Relaxed point defects in Zn4V2O9 (P21)

Each is one defect in a periodic cell, named by the atoms that it adds and removes. Nearby atoms may have rearranged, and its site needn't be the most stable one. Unless it was free, the lattice is the bulk crystal's, which may come from another functional.

One interstitial Zn atom (O72V16Zn33, charge +2), loosely relaxed in r2SCAN:
121
Lattice="-4.9793 0 -9.155 9.6683 -8.135 -0.0452 -9.6683 -8.135 0.0452" pbc="T T T"
V -6.38 -2.688 -9.145
V -0.003 -6.724 -8.896
O -1.817 -11.183 -8.794
V -9.616 -6.779 -8.837
O -6.613 -12.44 -8.677
O -6.61 -4.327 -8.672
O -1.913 -3.036 -8.698
O -5.192 -14.749 -8.477
O -5.209 -6.765 -8.503
Zn -3.493 -10.24 -8.438
O 0.844 -10.683 -8.172
O -8.869 -10.722 -8.109
Zn -3.592 -2.177 -8.137
O 3.375 -9.671 -7.963
O -9.506 -5.313 -8.027
O -0.008 -5.277 -8.008
O -6.415 -9.665 -7.946
O -2.522 -14.429 -7.801
O -0.34 -8.008 -7.799
O -2.567 -6.401 -7.82
O -9.95 -8.005 -7.646
Zn -2.1 -12.591 -7.257
Zn -2.019 -4.562 -7.338
Zn -5.46 -5.147 -7.247
Zn -5.428 -13.086 -7.128
O -3.932 -11.881 -7.052
Zn 4.181 -8.087 -7.143
Zn -5.451 -8.219 -7.02
O -3.94 -3.937 -6.988
Zn -8.518 -9.165 -6.887
O -3.667 -9.086 -6.866
Zn 1.068 -12.217 -6.818
Zn 0.995 -9.144 -6.812
Zn 0.975 -4.057 -6.764
O -3.691 -0.823 -6.711
Zn -2.03 -7.99 -6.613
Zn -11.648 -7.838 -6.568
O 2.392 -7.876 -6.187
O -7.241 -7.923 -6.071
O 2.53 -5.031 -6.083
O -7.074 -5.102 -6.031
O -4.897 -14.661 -5.862
O -0.804 -12.042 -5.893
O -4.856 -6.682 -5.845
O -0.901 -3.91 -5.831
O 1.616 -10.652 -5.583
Zn -4.071 -10.585 -5.603
O -0.806 -9.23 -5.61
O -8.354 -10.578 -5.443
O -10.715 -9.156 -5.394
V 2.245 -6.481 -5.133
Zn -4.19 -3.832 -5.134
O -2.35 -14.757 -4.966
O -2.315 -6.815 -4.965
V -7.432 -6.517 -5.048
V -1.042 -10.703 -4.79
Zn -3.913 -1.226 -4.832
O 0.654 -6.394 -4.651
V -1.03 -2.544 -4.742
O 4.197 -10.561 -4.58
O -5.697 -10.429 -4.618
O -9.035 -6.399 -4.6
V -3.987 -14.645 -4.426
V -3.947 -6.713 -4.411
O -2.682 -10.79 -4.234
O -2.747 -2.719 -4.183
V 2.524 -10.601 -4.133
V -7.267 -10.545 -4.064
O 3.251 -6.582 -3.702
O -4.087 -5.123 -3.69
Zn -0.941 -14.664 -3.578
O -4.174 -13.199 -3.585
O -6.444 -6.556 -3.615
Zn -0.924 -6.529 -3.609
O 5.569 -8.029 -3.457
O -0.065 -10.694 -3.38
O -4.16 -8.021 -3.287
O -0.167 -2.526 -3.259
O 2.181 -9.169 -3.218
O 2.309 -11.98 -3.109
O -7.559 -9.146 -3.056
O 2.269 -3.833 -3.098
Zn -2.956 -11.979 -2.579
Zn -2.894 -3.904 -2.462
O -1.324 -13.115 -2.368
Zn 3.601 -8.117 -2.364
Zn 3.652 -5.051 -2.4
Zn -6.032 -8.148 -2.345
O -1.292 -5.027 -2.349
Zn 0.455 -12.235 -2.192
O -1.047 -7.862 -2.193
Zn -6.093 -5.112 -2.227
O -1.078 -15.955 -2.128
Zn 0.422 -9.104 -2.134
Zn 0.475 -4.077 -2.131
Zn -9.27 -9.072 -1.962
Zn -2.875 -8.586 -1.918
Zn 6.764 -8.538 -1.864
O -4.689 -12.046 -1.391
O -2.44 -10.413 -1.389
O -4.642 -3.95 -1.436
O 1.403 -13.688 -1.254
O -2.399 -2.255 -1.346
O 4.668 -9.349 -1.229
O 1.349 -5.588 -1.216
O -5.099 -9.346 -1.077
O 3.834 -6.605 -1.067
O -5.826 -6.652 -0.97
Zn -1.476 -14.259 -0.783
Zn -1.458 -6.239 -0.821
O 0.211 -10.739 -0.726
O 1.648 -8.398 -0.626
O 0.262 -2.626 -0.631
O 6.515 -7.068 -0.46
O -8.093 -8.337 -0.435
O -3.124 -7.177 -0.431
V 4.696 -10.805 -0.344
V -5.069 -10.81 -0.244
V 1.447 -14.842 -0.008
V -1.437 -10.818 -0.034
V 1.436 -6.791 -0.042

One interstitial V atom (O72V17Zn32, charge +5), loosely relaxed in r2SCAN:
121
Lattice="-4.9793 0 -9.155 9.6683 -8.135 -0.0452 -9.6683 -8.135 0.0452" pbc="T T T"
V -3.519 -14.762 -9.119
V -6.322 -2.644 -9.112
V 0.052 -6.845 -8.929
O -1.942 -2.964 -8.871
O -1.791 -11.137 -8.785
V -9.582 -6.761 -8.769
O -6.486 -4.26 -8.563
O -5.162 -14.759 -8.477
O -6.659 -12.4 -8.538
O -5.218 -6.713 -8.467
Zn -3.431 -1.778 -8.454
Zn -3.446 -10.169 -8.436
O -8.971 -10.719 -8.182
O 0.88 -10.648 -8.166
O 0.157 -5.346 -8.063
O -6.533 -9.603 -7.979
O 3.444 -9.601 -7.977
O -2.537 -6.321 -7.876
O -9.456 -5.332 -7.918
Zn -1.654 -4.593 -7.873
O -2.528 -14.375 -7.767
O -0.412 -8.054 -7.793
O -9.984 -8.048 -7.636
Zn -2.111 -12.52 -7.217
Zn -8.266 -12.254 -7.125
Zn -5.468 -8.245 -7.071
Zn -5.55 -5.164 -7.113
Zn -5.344 -13.09 -7.027
O -3.931 -11.816 -7.045
Zn -8.456 -9.181 -7.021
Zn 4.175 -8.086 -7.041
O -3.674 -9.028 -6.856
Zn 1.023 -12.14 -6.751
O -3.613 -0.859 -6.768
Zn 0.925 -9.096 -6.743
Zn -2.098 -7.866 -6.564
Zn -11.633 -7.813 -6.53
O -3.873 -4.239 -6.527
O 2.34 -7.817 -6.189
O -7.311 -7.959 -6.011
O -7.178 -5.162 -5.96
O 2.624 -4.999 -5.98
O -1.222 -3.996 -5.963
O -4.829 -14.702 -5.859
O -0.844 -11.901 -5.883
O -4.97 -6.76 -5.815
O 1.554 -10.589 -5.573
Zn -4.089 -10.518 -5.591
O -8.584 -10.71 -5.516
O -0.929 -9.042 -5.453
V -2.818 -4.549 -5.271
O -10.746 -9.093 -5.217
V 2.179 -6.461 -5.1
O -2.423 -6.296 -5.098
O -2.258 -14.713 -4.999
V -7.403 -6.573 -4.978
Zn -3.907 -1.574 -4.968
O -5.84 -10.439 -4.777
V -0.766 -2.512 -4.84
V -1.123 -10.594 -4.746
O 0.572 -6.319 -4.663
O 4.124 -10.546 -4.558
V -3.894 -14.764 -4.438
O -8.922 -6.466 -4.351
O -2.593 -2.954 -4.272
O -2.762 -10.796 -4.193
V -4.456 -6.641 -4.207
V -7.358 -10.58 -4.13
V 2.511 -10.616 -4.132
O -4.007 -4.968 -3.792
O 3.18 -6.64 -3.686
O 5.656 -8.199 -3.616
Zn -1.008 -6.599 -3.629
Zn -0.964 -14.644 -3.547
O -4.126 -13.399 -3.468
O -3.826 -7.992 -3.466
O -6.212 -6.613 -3.533
O -0.155 -10.66 -3.343
O -0.164 -2.543 -3.269
O 2.162 -9.215 -3.154
O 2.254 -12.044 -3.134
O -7.632 -9.16 -3.142
O 2.273 -3.809 -3.11
Zn -2.941 -12.039 -2.604
Zn 3.662 -5.109 -2.466
Zn 3.622 -8.165 -2.414
Zn -2.902 -3.895 -2.359
O -1.302 -13.128 -2.288
O -1.301 -5.034 -2.338
Zn 0.444 -12.206 -2.225
Zn 0.431 -9.069 -2.159
O -1.073 -7.869 -2.183
O -1.104 -15.961 -2.128
Zn 0.465 -4.11 -2.09
Zn -9.333 -9.063 -1.994
Zn -6.393 -8.127 -2.025
Zn -6.221 -4.967 -1.995
Zn -2.894 -8.621 -1.855
Zn 6.74 -8.601 -1.925
O -4.73 -12.01 -1.454
O -2.446 -10.475 -1.36
O -4.629 -3.937 -1.381
O -4.995 -9.255 -1.26
O 1.388 -5.615 -1.253
O -2.341 -2.273 -1.337
O 4.743 -9.306 -1.245
O 1.47 -13.555 -1.14
O 3.929 -6.633 -1.101
O -5.779 -6.571 -0.906
Zn -1.473 -14.338 -0.771
Zn -1.448 -6.266 -0.83
O 0.213 -10.732 -0.685
O 0.315 -2.571 -0.667
O 1.619 -8.389 -0.584
O -7.963 -8.26 -0.552
V -5.058 -10.723 -0.395
O -3.102 -7.191 -0.361
O 6.579 -7.213 -0.409
V 4.726 -10.752 -0.319
V -1.409 -10.813 -0.028
V 1.406 -6.778 -0.04

One interstitial V atom (O72V17Zn32, charge +4, atomic moments summing to 0.9 μB), loosely relaxed in r2SCAN:
121
Lattice="-4.9793 0 -9.155 9.6683 -8.135 -0.0452 -9.6683 -8.135 0.0452" pbc="T T T"
V -3.499 -14.772 -9.146
V -6.316 -2.639 -9.118
V 0.048 -6.813 -8.923
O -1.806 -11.122 -8.779
V -9.592 -6.756 -8.784
O -1.943 -2.988 -8.836
O -6.495 -4.25 -8.559
O -5.148 -14.749 -8.49
O -6.669 -12.391 -8.529
O -5.227 -6.706 -8.474
Zn -3.418 -1.778 -8.459
Zn -3.461 -10.157 -8.425
O -8.961 -10.704 -8.17
O 0.86 -10.648 -8.162
O 0.136 -5.313 -8.066
O -6.528 -9.596 -7.976
O 3.423 -9.587 -7.99
O -2.552 -6.322 -7.853
O -9.465 -5.318 -7.942
O -2.519 -14.378 -7.782
O -0.401 -8.024 -7.785
Zn -1.693 -4.577 -7.747
O -9.98 -8.029 -7.639
Zn -2.104 -12.524 -7.234
Zn -8.294 -12.242 -7.081
Zn -5.484 -8.232 -7.055
Zn 4.185 -8.077 -7.062
Zn -5.54 -5.131 -7.098
Zn -5.341 -13.093 -7.047
O -3.925 -11.819 -7.043
Zn -8.474 -9.172 -6.987
Zn 1.033 -12.154 -6.756
Zn 0.929 -9.102 -6.758
O -3.682 -9.021 -6.842
O -3.623 -0.844 -6.78
O -3.886 -4.138 -6.59
Zn -2.094 -7.859 -6.542
Zn -11.631 -7.815 -6.534
O 2.351 -7.832 -6.186
O -7.31 -7.964 -5.994
O -7.178 -5.15 -5.955
O 2.63 -5.025 -5.991
O -4.815 -14.699 -5.867
O -0.838 -11.938 -5.879
O -1.175 -4.05 -5.877
O -4.988 -6.734 -5.839
O 1.535 -10.592 -5.568
Zn -4.082 -10.522 -5.588
O -8.555 -10.731 -5.521
O -0.918 -9.081 -5.482
O -10.736 -9.141 -5.292
V -2.934 -4.493 -5.245
V 2.197 -6.477 -5.095
O -2.246 -14.721 -4.995
V -7.378 -6.565 -4.961
O -2.469 -6.396 -5.03
Zn -3.906 -1.56 -4.978
V -1.104 -10.621 -4.753
O -5.827 -10.467 -4.772
V -0.79 -2.556 -4.844
O 4.104 -10.496 -4.564
O 0.597 -6.341 -4.638
V -3.887 -14.761 -4.44
V -4.248 -6.675 -4.308
O -8.895 -6.457 -4.313
O -2.612 -2.894 -4.251
O -2.745 -10.81 -4.199
V -7.35 -10.6 -4.132
V 2.496 -10.59 -4.128
O 3.214 -6.643 -3.689
O -4.07 -4.989 -3.749
O 5.662 -8.187 -3.611
O -6.199 -6.598 -3.559
Zn -1.007 -6.586 -3.634
Zn -0.948 -14.641 -3.545
O -4.113 -13.393 -3.473
O -3.934 -8.074 -3.43
O -0.149 -10.666 -3.338
O -0.153 -2.56 -3.274
O 2.14 -9.183 -3.154
O 2.271 -12.008 -3.12
O -7.618 -9.178 -3.147
O 2.279 -3.831 -3.111
Zn -2.938 -12.034 -2.595
Zn 3.674 -5.107 -2.458
Zn 3.612 -8.162 -2.397
Zn -2.919 -3.877 -2.375
O -1.297 -13.123 -2.286
O -1.319 -5.031 -2.337
Zn 0.459 -12.205 -2.211
O -1.082 -7.866 -2.189
O -1.099 -15.969 -2.131
Zn 0.419 -9.07 -2.143
Zn -6.326 -8.107 -2.129
Zn -6.144 -5.023 -2.134
Zn 0.459 -4.116 -2.101
Zn -9.318 -9.071 -2.015
Zn -2.907 -8.617 -1.866
Zn 6.74 -8.597 -1.923
O -4.719 -12.012 -1.452
O -2.45 -10.462 -1.359
O -4.637 -3.94 -1.372
O 4.735 -9.312 -1.25
O -2.345 -2.27 -1.335
O 1.474 -13.578 -1.175
O -5.048 -9.274 -1.216
O 1.38 -5.613 -1.247
O 3.918 -6.628 -1.092
O -5.788 -6.582 -0.919
Zn -1.462 -14.342 -0.777
Zn -1.455 -6.263 -0.831
O 0.206 -10.732 -0.678
O 0.318 -2.572 -0.666
O 1.612 -8.384 -0.571
O -7.966 -8.271 -0.563
V -5.067 -10.742 -0.369
O -3.108 -7.19 -0.374
O 6.571 -7.187 -0.42
V 4.711 -10.758 -0.32
V -1.421 -10.807 -0.02
V 1.4 -6.77 -0.027

O in place of one Zn atom (O73V16Zn31, charge +2), loosely relaxed in r2SCAN:
120
Lattice="-4.9793 0 -9.155 9.6683 -8.135 -0.0452 -9.6683 -8.135 0.0452" pbc="T T T"
V -3.638 -14.872 -9.126
V -3.547 -6.737 -9.073
V -6.408 -2.685 -9.141
V 0.048 -6.631 -8.947
O -1.786 -11.28 -8.796
Zn -3.266 -10.097 -8.824
V -9.658 -6.742 -8.849
O -1.838 -3.003 -8.744
O -6.495 -12.44 -8.618
O -6.58 -4.322 -8.605
O -5.285 -14.844 -8.421
O -5.2 -6.73 -8.398
Zn -3.5 -2.045 -8.394
O 0.849 -10.699 -8.14
O -8.818 -10.62 -8.087
O 0.045 -5.184 -8.064
O -6.237 -9.684 -7.951
O 3.325 -9.672 -7.961
O -9.587 -5.286 -7.952
O -2.664 -14.383 -7.76
O -0.191 -7.895 -7.783
O -10.133 -7.967 -7.732
O -2.536 -6.356 -7.698
Zn -1.805 -12.705 -7.369
Zn -2.075 -4.441 -7.293
Zn -5.56 -13.251 -7.054
O -3.937 -11.878 -7.059
Zn -5.66 -8.179 -6.96
Zn 4.186 -8.187 -6.99
Zn -5.352 -5.051 -7.047
O -3.917 -3.78 -7.01
O -3.757 -9.635 -6.906
Zn 1.112 -12.203 -6.765
Zn 1.025 -9.181 -6.812
Zn 0.998 -3.994 -6.766
O -3.703 -0.924 -6.791
Zn -8.825 -9.126 -6.713
Zn -11.782 -7.905 -6.526
Zn -1.538 -7.544 -6.398
O -4.053 -10.789 -6.236
O -7.43 -7.891 -6.097
O 2.386 -7.933 -6.105
O -7.047 -5.109 -6.008
O 2.447 -5.083 -6.043
O -0.836 -12.028 -5.866
O -4.825 -6.822 -5.854
O -4.94 -14.709 -5.81
O -0.864 -3.878 -5.841
O -0.858 -9.203 -5.674
O 1.615 -10.657 -5.556
Zn -4.045 -2.475 -5.577
O -8.236 -10.608 -5.452
O -10.556 -9.148 -5.493
V 2.128 -6.532 -5.095
O -2.339 -14.829 -4.96
V -7.481 -6.495 -5.033
V -1.094 -10.665 -4.794
O -2.289 -6.681 -4.85
O 0.483 -6.507 -4.75
V -1.024 -2.519 -4.746
O 4.116 -10.465 -4.468
O -9.056 -6.257 -4.544
V -3.969 -14.739 -4.386
O -5.691 -10.32 -4.44
V -3.957 -6.646 -4.372
O -2.651 -10.748 -4.165
O -2.661 -2.628 -4.188
V 2.502 -10.585 -4.073
V -7.241 -10.519 -4.001
O -4.175 -5.101 -3.677
Zn -0.976 -14.638 -3.577
O -4.185 -13.276 -3.563
O -6.448 -6.597 -3.646
O 3.038 -6.548 -3.631
Zn -0.914 -6.469 -3.458
O -0.051 -10.665 -3.413
O 5.484 -7.959 -3.345
O -0.111 -2.516 -3.284
O -4.117 -7.912 -3.204
O 2.151 -9.157 -3.102
O 2.335 -12.005 -3.043
O -7.582 -9.076 -3.022
O 2.302 -3.813 -2.988
Zn -2.982 -11.955 -2.631
Zn -2.916 -3.854 -2.622
O -1.332 -13.087 -2.376
Zn 3.644 -8.095 -2.403
Zn -5.887 -5.07 -2.409
Zn 3.712 -5.026 -2.413
Zn 0.481 -12.247 -2.274
Zn -6.021 -8.131 -2.348
O -1.287 -4.953 -2.278
Zn 0.393 -9.065 -2.187
O -1.069 -15.94 -2.139
O -1.047 -7.814 -2.074
Zn 0.511 -4.053 -2.116
Zn -9.272 -9.052 -2.014
Zn 6.771 -8.544 -1.965
Zn -2.881 -8.562 -1.84
O -4.605 -12.02 -1.389
O -4.543 -3.946 -1.417
O -2.393 -10.403 -1.34
O -2.443 -2.234 -1.334
O 1.225 -13.755 -1.214
O 4.589 -9.355 -1.15
O -5.027 -9.309 -1.099
O 1.314 -5.541 -1.077
O -5.813 -6.564 -1.005
O 3.807 -6.572 -1.047
Zn -1.442 -14.233 -0.795
O 0.268 -10.761 -0.796
Zn -1.493 -6.092 -0.678
O 0.215 -2.594 -0.674
O 6.518 -6.992 -0.57
O 1.629 -8.356 -0.517
O -8.1 -8.363 -0.425
V -4.984 -10.771 -0.254
V 4.744 -10.824 -0.343
O -3.122 -7.134 -0.339
V -1.345 -10.818 -0.033

O in place of one Zn atom (O73V16Zn31, charge -2), loosely relaxed in r2SCAN:
120
Lattice="-4.9793 0 -9.155 9.6683 -8.135 -0.0452 -9.6683 -8.135 0.0452" pbc="T T T"
V -3.482 -6.756 -9.15
V -0.044 -6.707 -8.858
V -9.641 -6.739 -8.829
O -1.798 -3.086 -8.753
O -6.525 -12.484 -8.675
O -1.829 -11.209 -8.748
O -6.59 -4.3 -8.623
O -5.213 -14.869 -8.511
Zn -3.466 -10.192 -8.397
O -5.19 -6.706 -8.422
Zn -3.441 -2.107 -8.414
O -8.802 -10.655 -8.068
O 0.821 -10.646 -8.106
O 3.381 -9.678 -7.978
O -9.584 -5.285 -7.957
O -6.217 -9.711 -7.937
O -0.033 -5.266 -7.94
O -2.557 -14.469 -7.828
O -10.054 -7.999 -7.728
O -0.331 -7.969 -7.702
O -2.631 -6.329 -7.694
Zn -2.065 -12.641 -7.264
Zn -2.043 -4.493 -7.282
Zn -5.375 -13.135 -7.09
Zn -5.359 -5.062 -7.118
O -3.89 -11.903 -7.03
Zn -5.426 -8.187 -6.99
Zn 4.213 -8.16 -7.029
O -3.913 -3.786 -7.016
Zn 1.066 -12.172 -6.783
O -3.614 -9.07 -6.799
Zn 0.996 -9.115 -6.76
O -3.67 -0.945 -6.849
Zn -8.727 -9.154 -6.712
Zn 1.007 -4.035 -6.74
Zn -11.749 -7.921 -6.51
Zn -2.02 -7.93 -6.549
O 2.398 -7.878 -6.18
O -7.313 -7.891 -6.148
O 2.557 -5.069 -6.139
O -7.094 -5.074 -6.023
O -4.82 -14.713 -5.934
O -0.83 -12.01 -5.85
O -4.908 -6.648 -5.799
O -0.879 -3.921 -5.779
Zn -3.997 -10.622 -5.584
Zn -4.035 -2.47 -5.605
O 1.568 -10.619 -5.508
O -10.539 -9.188 -5.52
O -0.806 -9.18 -5.52
O -8.26 -10.628 -5.429
V -7.458 -6.51 -5.081
V 2.257 -6.471 -5.108
O -2.355 -14.919 -4.948
O -2.307 -6.717 -4.937
O -5.653 -10.198 -4.773
V -1.02 -10.671 -4.736
V -1.041 -2.53 -4.734
O 0.658 -6.457 -4.583
O -9.067 -6.382 -4.637
O 4.112 -10.405 -4.516
V -4.025 -14.683 -4.394
V -3.945 -6.61 -4.386
O -2.653 -10.728 -4.163
O -2.696 -2.622 -4.184
V -7.126 -10.561 -4.051
V 2.512 -10.533 -4.056
O -3.992 -13.133 -3.796
O 3.36 -6.637 -3.83
Zn -0.98 -14.67 -3.606
O -6.524 -6.594 -3.621
Zn -0.93 -6.536 -3.559
O -4.165 -5.105 -3.615
O 1.914 -4.174 -3.52
O -0.043 -10.689 -3.328
O -4.139 -7.936 -3.273
O 5.544 -7.87 -3.246
O -0.194 -2.506 -3.249
O -7.552 -9.145 -3.11
O 2.169 -9.114 -3.09
O 2.359 -11.963 -3.043
O -6.601 -11.743 -2.75
Zn -2.926 -12.019 -2.565
Zn -2.951 -3.843 -2.585
O -1.272 -13.128 -2.372
Zn 3.677 -7.985 -2.384
Zn -5.927 -5.089 -2.373
Zn -6.012 -8.17 -2.342
O -1.375 -5.027 -2.319
Zn 0.523 -12.263 -2.185
Zn 0.402 -4.13 -2.177
O -1.043 -15.947 -2.124
Zn 0.417 -9.083 -2.068
O -1.08 -7.862 -2.14
Zn -9.255 -9.072 -2.028
Zn -2.932 -8.59 -1.854
Zn 6.793 -8.531 -1.932
O -2.303 -10.386 -1.363
O -4.596 -3.938 -1.376
O -2.428 -2.24 -1.331
O 1.373 -13.768 -1.245
O -4.34 -12.149 -1.197
O -4.957 -9.436 -1.215
O 4.567 -9.373 -1.165
O 1.224 -5.596 -1.17
O -5.765 -6.621 -1.029
Zn -1.515 -14.255 -0.772
O 3.625 -6.755 -0.816
O 0.31 -10.807 -0.722
Zn -1.424 -6.228 -0.749
O 0.258 -2.641 -0.704
O -8.016 -8.405 -0.503
O 1.524 -8.414 -0.488
O 6.459 -7.054 -0.481
O -3.122 -7.144 -0.357
V -4.922 -10.878 -0.276
V 4.684 -10.805 -0.3
V 1.411 -14.915 -0.017
V -1.331 -10.848 -0.017
V -1.387 -2.688 -0.003

O in place of one Zn atom (O73V16Zn31, charge -4), loosely relaxed in r2SCAN:
120
Lattice="-4.9793 0 -9.155 9.6683 -8.135 -0.0452 -9.6683 -8.135 0.0452" pbc="T T T"
V -3.583 -14.93 -9.145
V -6.418 -2.673 -9.104
V -6.371 -10.773 -9.016
V -3.545 -6.749 -9.029
V 0.12 -6.734 -8.896
O -6.58 -12.49 -8.76
O -1.772 -10.962 -8.849
V -9.741 -6.636 -8.799
O -6.995 -8.948 -8.686
O -1.869 -3.016 -8.696
O -6.587 -4.293 -8.576
O -5.199 -14.959 -8.495
O -5.228 -6.663 -8.397
Zn -3.544 -2.042 -8.384
O -8.829 -10.817 -8.114
O 0.903 -10.665 -8.147
Zn -3.538 -10.469 -8.033
O 0.268 -5.332 -7.994
O 3.382 -9.643 -7.936
O -9.789 -5.183 -7.887
O -2.506 -14.657 -7.806
O -0.307 -8.021 -7.82
O -2.401 -6.262 -7.793
O -9.874 -7.954 -7.667
O -3.604 -8.668 -7.442
O -5.861 -10.517 -7.3
Zn -5.535 -8.443 -7.174
Zn -2.147 -4.44 -7.229
O -3.663 -12.152 -7.128
Zn -8.32 -9.134 -7.135
Zn -1.968 -12.91 -6.96
Zn 4.21 -8.103 -7.015
Zn -5.379 -5.117 -7.018
O -3.981 -3.786 -6.952
Zn -5.457 -12.491 -6.778
Zn 1.065 -12.182 -6.772
O -3.684 -0.947 -6.765
Zn 0.945 -9.151 -6.746
Zn 1.006 -4.045 -6.698
Zn -2.019 -7.954 -6.619
Zn -11.678 -7.988 -6.527
O 2.347 -7.871 -6.14
O -7.153 -8.017 -6.008
O -7.126 -5.163 -6.037
O 2.583 -4.984 -5.981
O -0.86 -3.893 -5.876
O 4.711 -6.605 -5.799
O -0.716 -12.09 -5.707
O -4.878 -6.732 -5.732
O 1.653 -10.647 -5.566
O -0.838 -9.22 -5.62
O -8.279 -10.549 -5.49
Zn -4.02 -2.462 -5.524
O -10.64 -9.153 -5.4
V 2.229 -6.476 -5.092
O -2.269 -14.729 -5.047
V -7.398 -6.598 -5.045
O -2.286 -6.788 -4.943
V -1.063 -10.682 -4.715
O 0.603 -6.344 -4.698
V -0.981 -2.536 -4.742
O -9.019 -6.537 -4.64
O -5.682 -10.595 -4.478
V -3.905 -14.725 -4.418
O 4.141 -10.552 -4.42
V -3.914 -6.696 -4.329
O -2.639 -10.809 -4.203
O -2.624 -2.727 -4.17
V 2.505 -10.619 -4.06
V -7.239 -10.593 -4.049
Zn -0.914 -14.666 -3.594
O -6.493 -6.581 -3.57
Zn -0.929 -6.555 -3.561
O 3.076 -6.611 -3.601
O -4.109 -5.168 -3.57
O -4.142 -13.283 -3.534
O 5.603 -7.955 -3.429
O -0.044 -10.631 -3.313
O -0.064 -2.538 -3.288
O 2.15 -9.18 -3.181
O -4.066 -7.957 -3.132
O 2.283 -12.015 -3.014
O -7.474 -9.165 -3.024
O 2.252 -3.905 -3.049
Zn -2.909 -11.975 -2.6
Zn -2.919 -3.901 -2.559
Zn 3.738 -5.038 -2.461
O -1.274 -13.15 -2.394
Zn -5.949 -8.16 -2.334
Zn -5.936 -5.073 -2.345
O -1.262 -4.996 -2.331
O -1.063 -16.002 -2.195
Zn 3.483 -8.089 -2.216
Zn 0.442 -12.159 -2.06
O -1.044 -7.795 -2.088
Zn 0.503 -4.096 -2.093
Zn -9.239 -9.068 -2.037
Zn 0.393 -9.099 -1.989
Zn 6.758 -8.564 -1.943
Zn -2.811 -8.604 -1.483
O -4.682 -11.983 -1.428
O -2.359 -10.535 -1.379
O -4.626 -3.906 -1.394
O 4.751 -9.274 -1.264
O -2.406 -2.281 -1.342
O 1.287 -13.731 -1.178
O 4.038 -6.49 -1.099
O -4.995 -9.282 -0.986
O -5.893 -6.601 -0.98
O 1.775 -8.078 -0.9
O 1.352 -5.409 -0.897
Zn -1.446 -14.196 -0.727
Zn -1.416 -6.157 -0.742
O 0.204 -2.612 -0.665
O 0.262 -10.657 -0.623
O -8.053 -8.426 -0.494
O 6.635 -7.155 -0.437
O -3.253 -6.737 -0.425
V 4.728 -10.725 -0.336
V -5.014 -10.805 -0.238

O in place of one Zn atom (O73V16Zn31, charge +1, atomic moments summing to 0.9 μB), loosely relaxed in r2SCAN:
120
Lattice="-4.9793 0 -9.155 9.6683 -8.135 -0.0452 -9.6683 -8.135 0.0452" pbc="T T T"
V -3.635 -14.865 -9.121
V -3.548 -6.743 -9.061
V -6.413 -2.683 -9.142
V 0.049 -6.637 -8.952
O -1.782 -11.278 -8.792
Zn -3.265 -10.096 -8.825
V -9.651 -6.745 -8.847
O -1.849 -3.019 -8.755
O -6.513 -12.436 -8.625
O -6.575 -4.321 -8.607
O -5.286 -14.831 -8.427
O -5.202 -6.738 -8.385
Zn -3.501 -2.046 -8.394
O 0.848 -10.7 -8.139
O -8.838 -10.623 -8.086
O 0.064 -5.196 -8.068
O -6.247 -9.674 -7.97
O 3.319 -9.665 -7.966
O -9.575 -5.288 -7.958
O -2.656 -14.377 -7.759
O -0.195 -7.903 -7.791
O -10.126 -7.965 -7.729
O -2.53 -6.356 -7.694
Zn -1.805 -12.698 -7.365
Zn -2.087 -4.436 -7.288
Zn -5.564 -13.251 -7.061
O -3.953 -11.884 -7.09
Zn 4.183 -8.181 -7.001
Zn -5.36 -5.054 -7.045
O -3.931 -3.781 -7.007
O -3.762 -9.645 -6.906
Zn -5.66 -8.193 -6.95
Zn 1.098 -12.204 -6.753
Zn 1.015 -9.186 -6.802
Zn 0.998 -3.992 -6.76
O -3.71 -0.922 -6.794
Zn -8.827 -9.139 -6.7
Zn -11.781 -7.909 -6.525
Zn -1.517 -7.526 -6.389
O -4.102 -10.797 -6.267
O -7.429 -7.901 -6.093
O 2.384 -7.928 -6.114
O -7.054 -5.117 -6.013
O 2.45 -5.084 -6.045
O -0.834 -12.027 -5.862
O -4.941 -14.708 -5.813
O -4.828 -6.83 -5.848
O -0.863 -3.89 -5.848
O -0.843 -9.192 -5.67
O 1.638 -10.66 -5.564
Zn -4.053 -2.472 -5.576
O -10.559 -9.153 -5.499
O -8.231 -10.612 -5.448
V 2.127 -6.53 -5.1
O -2.339 -14.824 -4.962
V -7.483 -6.501 -5.034
V -1.091 -10.657 -4.786
O -2.292 -6.679 -4.844
O 0.478 -6.511 -4.76
V -1.018 -2.527 -4.749
O 4.117 -10.456 -4.452
O -9.059 -6.259 -4.55
V -3.969 -14.733 -4.392
O -5.694 -10.339 -4.401
V -3.962 -6.647 -4.368
O -2.638 -10.723 -4.156
O -2.661 -2.635 -4.195
V 2.5 -10.579 -4.067
V -7.246 -10.521 -3.984
O -6.451 -6.595 -3.652
O -4.183 -5.1 -3.679
Zn -0.974 -14.63 -3.576
O -4.181 -13.268 -3.571
O 3.038 -6.544 -3.64
Zn -0.912 -6.462 -3.455
O -0.02 -10.661 -3.426
O 5.487 -7.952 -3.347
O -0.122 -2.531 -3.293
O -4.12 -7.911 -3.198
O 2.154 -9.145 -3.102
O 2.339 -12.001 -3.039
O -7.592 -9.071 -3.018
O 2.299 -3.818 -2.972
Zn -2.972 -11.945 -2.64
Zn -2.912 -3.859 -2.629
O -1.331 -13.073 -2.378
Zn 3.648 -8.088 -2.404
Zn -5.894 -5.073 -2.404
Zn 3.725 -5.018 -2.421
Zn 0.48 -12.247 -2.269
Zn -6.027 -8.137 -2.346
O -1.288 -4.952 -2.269
Zn 0.39 -9.072 -2.19
O -1.066 -15.937 -2.143
O -1.038 -7.813 -2.073
Zn 0.514 -4.048 -2.101
Zn -9.274 -9.047 -2.007
Zn 6.785 -8.545 -1.974
Zn -2.874 -8.558 -1.845
O -4.595 -12.019 -1.391
O -4.542 -3.95 -1.416
O -2.393 -10.393 -1.34
O -2.452 -2.238 -1.33
O 1.248 -13.755 -1.218
O 4.586 -9.36 -1.154
O -5.037 -9.312 -1.096
O 3.811 -6.565 -1.055
O 1.311 -5.546 -1.062
O -5.801 -6.568 -1.008
Zn -1.451 -14.232 -0.81
O 0.273 -10.763 -0.795
Zn -1.484 -6.097 -0.677
O 0.21 -2.583 -0.674
O 6.519 -7.002 -0.573
O 1.634 -8.359 -0.51
O -8.085 -8.354 -0.407
V -4.989 -10.776 -0.255
V 4.747 -10.828 -0.344
O -3.115 -7.14 -0.336
V -1.348 -10.82 -0.038
